Relaxed structures from a DFT study of SbI3 adsorbed on hydroxylated α-Al2O3(0001), with 15.3 bridging OH per nm²

They can include metastable forms and reference structures, such as a clean host or a free molecule. Learned potentials proposed many of the starting structures, and made any amorphous part.

The free adsorbate (3 I and 1 Sb atoms), relaxed in r2SCAN+rVV10:
4
pbc="F F F"
Sb -0.603 -0.152 0.73
I 1.73 1.165 1.248
I -1.502 1.315 -1.386
I 0.376 -2.328 -0.592

A slab (49 Al, 21 H, 3 I, 84 O and 1 Sb atoms), relaxed in r2SCAN+rVV10 with the first 35 atoms held:
158
Lattice="12.5758 0 0 -6.2879 10.891 0 0 0 28" pbc="T T F"
Al 0.001 0 5
Al 8.085 1.556 5
Al 3.594 3.112 5
Al -0.897 4.668 5
Al 7.187 6.224 5
Al 2.696 7.78 5
Al -1.796 9.335 5
O 11.002 0.59 5.137
O 1.299 1.069 5.137
O 3.871 1.453 5.137
O 6.511 2.146 5.137
O 9.383 2.625 5.137
O -0.621 3.009 5.137
O 2.019 3.702 5.137
O 4.892 4.181 5.137
O 7.464 4.565 5.137
O -2.472 5.258 5.137
O 0.401 5.737 5.137
O 2.972 6.121 5.137
O 5.612 6.814 5.137
O -4.091 7.293 5.137
O -1.519 7.677 5.137
O 1.121 8.369 5.137
O 3.994 8.848 5.137
O 6.565 9.233 5.137
O -3.37 9.925 5.137
O -0.498 10.404 5.137
O 2.074 10.789 5.137
Al 5.391 1.038 6.002
Al 0.899 2.594 6.002
Al 8.984 4.149 6.002
Al 4.492 5.705 6.002
Al 0.001 7.261 6.002
Al -4.49 8.817 6.002
Al 3.594 10.373 6.002
Al 2.698 0.521 6.279
Al 10.779 2.078 6.279
Al 6.289 3.632 6.283
Al 1.798 5.187 6.284
Al -2.694 6.741 6.283
Al 5.39 8.295 6.28
Al 0.897 9.853 6.281
O 4.275 0.066 7.278
O 6.791 0.559 7.277
O 9.596 0.932 7.281
O -0.215 1.622 7.274
O 2.3 2.119 7.276
O 5.109 2.491 7.277
O 7.871 3.178 7.283
O 10.383 3.669 7.282
O 0.614 4.044 7.281
O 3.379 4.737 7.283
O 5.891 5.229 7.28
O 8.7 5.6 7.281
O -1.115 6.287 7.283
O 1.398 6.78 7.281
O 4.207 7.161 7.284
O 6.97 7.843 7.28
O -3.094 8.338 7.279
O -0.285 8.71 7.277
O 2.479 9.401 7.282
O 4.989 9.894 7.274
O -4.775 10.266 7.271
Al 0.003 0 8.117
Al -1.796 9.334 8.149
Al 8.082 1.556 8.151
Al 3.6 3.115 8.158
Al -0.897 4.666 8.16
Al 7.187 6.22 8.155
Al 2.691 7.776 8.156
Al 5.39 1.043 8.61
Al 0.909 2.601 8.608
Al 8.981 4.15 8.618
Al 4.489 5.708 8.62
Al -0.009 7.256 8.617
Al -4.49 8.81 8.609
Al 3.586 10.376 8.604
O 1.134 0.958 9.445
O 6.556 9.444 9.447
O -0.685 10.295 9.45
O 8.36 0.112 9.473
O 11.196 0.485 9.457
O 3.877 1.685 9.457
O 6.702 2.035 9.463
O 9.205 2.508 9.471
O -0.616 3.224 9.467
O 2.209 3.597 9.466
O 4.711 4.079 9.472
O 7.461 4.789 9.47
O -2.29 5.14 9.477
O 0.211 5.627 9.473
O 2.975 6.354 9.477
O 5.788 6.71 9.479
O 8.291 7.184 9.469
O -1.531 7.899 9.463
O 1.301 8.257 9.466
O 3.798 8.762 9.482
O -3.194 9.817 9.467
Al 2.732 0.535 10.404
Al 10.794 2.074 10.373
Al 6.294 3.627 10.404
Al 1.798 5.185 10.404
Al -2.701 6.746 10.406
Al 5.368 8.303 10.399
Al 0.871 9.844 10.386
Al -6.233 10.887 10.64
Al 8.072 1.564 10.718
Al 3.575 3.136 10.736
Al -0.924 4.686 10.742
Al 7.167 6.249 10.726
Al 2.658 7.802 10.732
Al -1.816 9.358 10.717
O 6.925 0.451 11.584
H 4.84 0.611 11.639
O 9.633 1.034 11.585
O -0.351 1.517 11.601
O 2.433 1.997 11.577
H 0.381 2.167 11.601
O 5.118 2.663 11.569
O 7.68 3.08 11.626
O 10.535 3.516 11.599
O 0.62 4.203 11.569
O 3.166 4.655 11.632
O 6.047 5.117 11.62
O 8.7 5.779 11.582
O -1.34 6.208 11.632
O 1.534 6.666 11.605
O 4.189 7.401 11.625
O 6.772 7.811 11.568
O -2.972 8.259 11.591
O -0.298 8.867 11.557
O 5.202 9.843 11.638
H 4.394 10.38 11.622
O -4.747 10.459 11.611
O -2.196 10.884 11.598
H 8.426 3.702 11.659
H 3.919 5.265 11.692
H -0.589 6.824 11.673
O 2.186 9.294 11.656
H -4.527 9.507 11.651
H 2.775 10.039 11.798
H 7.163 0.242 12.49
H 9.734 1.344 12.499
H 2.683 1.727 12.469
H 5.262 2.856 12.495
H -1.775 3.282 12.494
H 0.807 4.378 12.492
H 6.4 4.835 12.467
H 8.887 5.999 12.494
H 1.886 6.405 12.46
H 4.284 7.781 12.503
H 6.537 7.792 12.503
H -2.685 8.042 12.481
H -0.106 9.072 12.471
Sb 0.154 0.082 13.821
I 10.48 1.412 15.019
I 6.348 8.413 15.102
I 2.234 1.377 15.214

A slab (49 Al, 21 H, 3 I, 84 O and 1 Sb atoms), relaxed in r2SCAN+rVV10 with the first 35 atoms held:
158
Lattice="12.5758 0 0 -6.2879 10.891 0 0 0 28" pbc="T T F"
Al 0.001 0 5
Al 8.085 1.556 5
Al 3.594 3.112 5
Al -0.897 4.668 5
Al 7.187 6.224 5
Al 2.696 7.78 5
Al -1.796 9.335 5
O 11.002 0.59 5.137
O 1.299 1.069 5.137
O 3.871 1.453 5.137
O 6.511 2.146 5.137
O 9.383 2.625 5.137
O -0.621 3.009 5.137
O 2.019 3.702 5.137
O 4.892 4.181 5.137
O 7.464 4.565 5.137
O -2.472 5.258 5.137
O 0.401 5.737 5.137
O 2.972 6.121 5.137
O 5.612 6.814 5.137
O -4.091 7.293 5.137
O -1.519 7.677 5.137
O 1.121 8.369 5.137
O 3.994 8.848 5.137
O 6.565 9.233 5.137
O -3.37 9.925 5.137
O -0.498 10.404 5.137
O 2.074 10.789 5.137
Al 5.391 1.038 6.002
Al 0.899 2.594 6.002
Al 8.984 4.149 6.002
Al 4.492 5.705 6.002
Al 0.001 7.261 6.002
Al -4.49 8.817 6.002
Al 3.594 10.373 6.002
Al 2.695 0.519 6.28
Al 10.779 2.073 6.28
Al 6.29 3.632 6.28
Al 1.798 5.188 6.28
Al -2.694 6.743 6.281
Al 5.39 8.299 6.281
Al 0.899 9.853 6.281
O 4.273 0.068 7.283
O 6.786 0.559 7.277
O 9.595 0.931 7.277
O -0.215 1.622 7.282
O 2.3 2.115 7.282
O 5.104 2.488 7.277
O 7.868 3.178 7.279
O 10.383 3.668 7.278
O 0.614 4.043 7.283
O 3.377 4.734 7.278
O 5.894 5.231 7.276
O 8.703 5.601 7.277
O -1.111 6.286 7.283
O 1.398 6.779 7.28
O 4.208 7.157 7.277
O 6.973 7.848 7.281
O -3.091 8.342 7.278
O -0.284 8.71 7.277
O 2.477 9.399 7.28
O 4.99 9.893 7.276
O -4.775 10.273 7.282
Al 3.597 3.116 8.143
Al -1.794 9.334 8.146
Al 8.084 1.554 8.153
Al -0.9 4.663 8.152
Al 7.193 6.227 8.153
Al 2.696 7.778 8.154
Al 6.282 10.887 8.151
Al 5.391 1.035 8.605
Al 0.894 2.597 8.608
Al 8.982 4.149 8.609
Al 4.5 5.717 8.61
Al -0.001 7.254 8.614
Al -4.494 8.82 8.616
Al 3.582 10.37 8.616
O 8.345 0.117 9.462
O 11.183 0.476 9.461
O 1.111 0.981 9.477
O 3.881 1.681 9.483
O 6.685 2.039 9.464
O 9.187 2.513 9.456
O -0.623 3.222 9.478
O 2.208 3.589 9.47
O 4.723 4.081 9.452
O 7.47 4.798 9.457
O -2.282 5.141 9.463
O 0.223 5.617 9.477
O 2.976 6.346 9.457
O 5.803 6.712 9.464
O 8.307 7.191 9.468
O -1.527 7.888 9.46
O 1.302 8.248 9.467
O 3.806 8.743 9.467
O 6.565 9.465 9.465
O -3.189 9.819 9.476
O -0.69 10.29 9.458
Al 2.686 0.531 10.386
Al 10.742 2.055 10.386
Al 6.32 3.647 10.385
Al 1.819 5.189 10.375
Al -2.69 6.727 10.403
Al 5.391 8.303 10.401
Al 0.895 9.84 10.401
Al 12.556 0.025 10.723
Al 8.038 1.568 10.729
Al 3.633 3.151 10.703
Al -0.915 4.669 10.719
Al 7.172 6.259 10.726
Al 2.671 7.8 10.73
Al -1.817 9.318 10.707
H 4.957 0.527 11.475
O 4.129 0.014 11.584
O 6.883 0.448 11.578
O 9.569 1.083 11.557
O -0.498 1.517 11.642
O 5.144 2.709 11.61
O 7.67 3.104 11.608
O 10.508 3.555 11.584
H 8.431 3.707 11.641
O 0.632 4.141 11.614
O 3.175 4.655 11.598
O 6.042 5.13 11.594
O 8.709 5.773 11.569
O -1.306 6.186 11.627
O 1.545 6.644 11.603
O 4.212 7.325 11.57
O 6.765 7.775 11.626
O -2.942 8.225 11.615
O -0.285 8.872 11.562
O 2.257 9.317 11.621
O 5.144 9.787 11.606
O -4.756 10.489 11.576
O 2.548 2.026 11.67
H 0.09 2.273 11.737
H 3.909 5.29 11.666
H -0.567 6.816 11.663
H 7.514 8.391 11.674
H 2.998 9.944 11.664
H 1.749 2.552 11.815
H 5.266 3.184 12.441
H 7.11 0.216 12.484
H 9.76 1.258 12.478
H -1.821 3.324 12.481
H 0.744 4.527 12.488
H 6.355 4.904 12.475
H 8.868 6.002 12.485
H 1.919 6.4 12.454
H 4.387 7.539 12.486
H -2.59 7.984 12.476
H -0.147 9.096 12.489
H 5.493 9.536 12.465
H -4.699 10.746 12.504
Sb 3.938 1.22 13.83
I -0.524 10.254 15.007
I 1.569 0.444 15.131
I 4.66 3.639 15.184

A slab (49 Al, 21 H, 3 I, 84 O and 1 Sb atoms), relaxed in r2SCAN+rVV10 with the first 35 atoms held:
158
Lattice="12.5758 0 0 -6.2879 10.891 0 0 0 28" pbc="T T F"
Al 0.001 0 5
Al 8.085 1.556 5
Al 3.594 3.112 5
Al -0.897 4.668 5
Al 7.187 6.224 5
Al 2.696 7.78 5
Al -1.796 9.335 5
O 11.002 0.59 5.137
O 1.299 1.069 5.137
O 3.871 1.453 5.137
O 6.511 2.146 5.137
O 9.383 2.625 5.137
O -0.621 3.009 5.137
O 2.019 3.702 5.137
O 4.892 4.181 5.137
O 7.464 4.565 5.137
O -2.472 5.258 5.137
O 0.401 5.737 5.137
O 2.972 6.121 5.137
O 5.612 6.814 5.137
O -4.091 7.293 5.137
O -1.519 7.677 5.137
O 1.121 8.369 5.137
O 3.994 8.848 5.137
O 6.565 9.233 5.137
O -3.37 9.925 5.137
O -0.498 10.404 5.137
O 2.074 10.789 5.137
Al 5.391 1.038 6.002
Al 0.899 2.594 6.002
Al 8.984 4.149 6.002
Al 4.492 5.705 6.002
Al 0.001 7.261 6.002
Al -4.49 8.817 6.002
Al 3.594 10.373 6.002
Al 2.695 0.521 6.281
Al 10.778 2.075 6.278
Al 6.289 3.632 6.283
Al 1.798 5.187 6.28
Al -2.694 6.741 6.282
Al 5.39 8.297 6.282
Al 0.902 9.854 6.28
O 4.271 0.062 7.289
O 6.784 0.555 7.28
O 9.595 0.931 7.274
O -0.217 1.622 7.273
O 2.3 2.114 7.277
O 5.101 2.484 7.283
O 7.867 3.177 7.279
O 10.381 3.671 7.273
O 0.613 4.045 7.274
O 3.38 4.734 7.277
O 5.893 5.227 7.279
O 8.699 5.604 7.279
O -1.114 6.291 7.279
O 1.4 6.781 7.276
O 4.211 7.155 7.279
O 6.974 7.847 7.284
O -3.093 8.348 7.289
O -0.281 8.714 7.279
O 2.481 9.398 7.277
O 4.995 9.892 7.274
O -4.769 10.268 7.287
Al 12.571 0.001 8.14
Al -0.9 4.666 8.148
Al -1.786 9.335 8.141
Al 8.085 1.553 8.152
Al 3.59 3.117 8.153
Al 7.188 6.223 8.158
Al 2.7 7.775 8.153
Al 5.388 1.041 8.616
Al 0.894 2.605 8.605
Al 8.978 4.146 8.61
Al 4.494 5.705 8.616
Al 0.009 7.254 8.611
Al -4.492 8.822 8.622
Al 3.587 10.366 8.61
O 1.098 0.964 9.444
O 2.212 3.595 9.45
O -1.532 7.895 9.447
O 8.358 0.118 9.457
O 11.181 0.473 9.452
O 3.865 1.654 9.485
O 6.698 2.035 9.46
O 9.196 2.515 9.458
O -0.626 3.23 9.455
O 4.712 4.068 9.462
O 7.468 4.794 9.465
O -2.289 5.141 9.456
O 0.217 5.624 9.46
O 2.974 6.34 9.464
O 5.803 6.702 9.471
O 8.306 7.197 9.476
O 1.314 8.256 9.454
O 3.814 8.739 9.464
O 6.568 9.457 9.472
O -3.19 9.827 9.538
O -0.696 10.297 9.485
Al 2.642 0.549 10.37
Al 10.77 2.068 10.384
Al 6.303 3.632 10.399
Al 1.802 5.178 10.393
Al -2.693 6.724 10.378
Al 5.391 8.292 10.403
Al 0.924 9.851 10.398
Al 12.537 0.012 10.7
Al 8.064 1.575 10.726
Al 3.598 3.141 10.729
Al -0.918 4.672 10.716
Al 7.169 6.244 10.737
Al 2.679 7.792 10.724
Al -1.779 9.305 10.698
O 2.474 1.999 11.545
O 5.135 2.651 11.55
O -0.24 8.878 11.525
O 6.92 0.448 11.581
O 9.602 1.091 11.557
O -0.432 1.54 11.593
H 0.281 2.198 11.615
O 7.673 3.098 11.621
O 10.521 3.553 11.594
O 0.622 4.196 11.566
O 3.166 4.649 11.624
O 6.04 5.112 11.603
O 8.719 5.789 11.571
O -1.316 6.202 11.594
O 1.533 6.668 11.595
H -0.54 6.785 11.631
O 4.216 7.319 11.571
O 6.762 7.765 11.636
O 2.281 9.316 11.618
O 5.139 9.782 11.604
O -4.774 10.502 11.627
H 4.954 0.593 11.703
H 8.432 3.703 11.656
H 3.912 5.272 11.672
O -2.886 8.239 11.677
H 7.508 8.38 11.7
H 3.032 9.931 11.662
O -2.103 10.86 11.758
H -2.425 7.828 12.424
H 1.398 0.093 12.461
H 7.193 0.202 12.469
H 9.778 1.296 12.475
H 2.345 1.989 12.501
H 5.3 2.787 12.486
H -1.717 3.295 12.455
H 0.777 4.425 12.484
H 6.367 4.835 12.462
H 8.895 6.007 12.487
H 1.853 6.421 12.466
H 4.378 7.551 12.485
H -0.014 8.797 12.455
H 5.49 9.543 12.466
Sb -2.587 10.367 13.851
I 5.614 1.215 14.816
I 1.493 1.281 14.831
I -1.075 8.027 14.863

A slab (49 Al, 21 H and 84 O atoms), relaxed in r2SCAN+rVV10 with the first 35 atoms held:
154
Lattice="12.5758 0 0 -6.2879 10.891 0 0 0 24" pbc="T T F"
Al 0.001 0 5
Al 8.085 1.556 5
Al 3.594 3.112 5
Al -0.897 4.668 5
Al 7.187 6.224 5
Al 2.696 7.78 5
Al -1.796 9.335 5
O 11.002 0.59 5.137
O 1.299 1.069 5.137
O 3.871 1.453 5.137
O 6.511 2.146 5.137
O 9.383 2.625 5.137
O -0.621 3.009 5.137
O 2.019 3.702 5.137
O 4.892 4.181 5.137
O 7.464 4.565 5.137
O -2.472 5.258 5.137
O 0.401 5.737 5.137
O 2.972 6.121 5.137
O 5.612 6.814 5.137
O -4.091 7.293 5.137
O -1.519 7.677 5.137
O 1.121 8.369 5.137
O 3.994 8.848 5.137
O 6.565 9.233 5.137
O -3.37 9.925 5.137
O -0.498 10.404 5.137
O 2.074 10.789 5.137
Al 5.391 1.038 6.002
Al 0.899 2.594 6.002
Al 8.984 4.149 6.002
Al 4.492 5.705 6.002
Al 0.001 7.261 6.002
Al -4.49 8.817 6.002
Al 3.594 10.373 6.002
Al 2.695 0.52 6.282
Al 10.782 2.075 6.28
Al 6.288 3.632 6.281
Al 1.798 5.186 6.281
Al -2.695 6.742 6.28
Al 5.391 8.299 6.281
Al 0.898 9.854 6.278
O 4.276 0.067 7.276
O 6.791 0.559 7.276
O 9.595 0.933 7.279
O -0.216 1.621 7.279
O 2.301 2.118 7.277
O 5.109 2.491 7.279
O 7.871 3.178 7.284
O 10.381 3.669 7.281
O 0.617 4.045 7.277
O 3.379 4.736 7.284
O 5.891 5.228 7.281
O 8.699 5.599 7.281
O -1.115 6.285 7.28
O 1.399 6.78 7.278
O 4.207 7.158 7.282
O 6.968 7.842 7.28
O -3.095 8.335 7.276
O -0.286 8.71 7.274
O 2.476 9.402 7.279
O 4.99 9.894 7.278
O -4.777 10.266 7.277
Al 8.084 1.554 8.146
Al 2.692 7.778 8.146
Al -1.8 9.333 8.143
Al 0.002 0 8.161
Al 3.597 3.113 8.159
Al -0.893 4.663 8.151
Al 7.187 6.223 8.151
Al 5.385 1.042 8.607
Al 0.907 2.591 8.611
Al 8.983 4.148 8.614
Al 4.489 5.708 8.617
Al -0.01 7.256 8.608
Al -4.495 8.818 8.613
Al 3.594 10.376 8.603
O -0.682 10.295 9.444
O 8.362 0.112 9.472
O 11.188 0.472 9.464
O 1.12 0.961 9.456
O 3.875 1.684 9.46
O 6.702 2.035 9.463
O 9.208 2.509 9.477
O -0.617 3.236 9.455
O 2.207 3.595 9.469
O 4.709 4.081 9.473
O 7.462 4.787 9.469
O -2.292 5.143 9.473
O 0.211 5.631 9.467
O 2.974 6.348 9.474
O 5.786 6.708 9.483
O 8.289 7.186 9.47
O -1.527 7.896 9.458
O 1.298 8.254 9.459
O 3.79 8.752 9.469
O 6.56 9.446 9.457
O -3.18 9.813 9.456
Al 2.711 0.522 10.406
Al 10.816 2.061 10.361
Al 6.291 3.628 10.39
Al 1.795 5.183 10.392
Al -2.7 6.749 10.392
Al 5.37 8.321 10.39
Al 0.871 9.841 10.369
Al 8.071 1.566 10.71
Al 3.571 3.128 10.738
Al -0.929 4.686 10.723
Al 7.166 6.247 10.721
Al 2.658 7.799 10.713
Al -1.818 9.362 10.709
Al -6.227 10.882 10.748
O -0.293 8.862 11.549
O 4.113 0.001 11.598
O 6.921 0.449 11.579
H 4.869 0.609 11.607
O 9.613 1.028 11.603
O -0.413 1.528 11.6
O 2.43 2.003 11.585
H 0.349 2.131 11.65
O 5.123 2.665 11.566
O 7.683 3.081 11.632
O 10.537 3.521 11.611
H 8.433 3.699 11.648
O 0.613 4.215 11.569
O 3.166 4.655 11.637
O 6.057 5.11 11.63
O 8.704 5.769 11.574
O -1.337 6.206 11.631
O 1.541 6.667 11.609
O 4.18 7.394 11.634
O 6.78 7.8 11.576
O -2.953 8.248 11.596
O 2.199 9.302 11.646
O 5.212 9.778 11.644
O -4.703 10.489 11.598
H 3.921 5.264 11.686
H -0.584 6.82 11.656
H -4.51 9.545 11.699
H 2.797 10.054 11.704
H 4.428 10.335 11.718
H 2.669 1.635 12.439
H -1.602 3.236 12.419
H 6.471 4.787 12.435
H 1.951 6.387 12.431
H 4.235 7.916 12.438
H 7.199 0.203 12.463
H 9.743 1.416 12.471
H 5.273 2.889 12.484
H 0.789 4.46 12.476
H 8.908 6.017 12.475
H 6.465 7.797 12.478
H -2.596 8.003 12.453
H -0.1 9.09 12.456
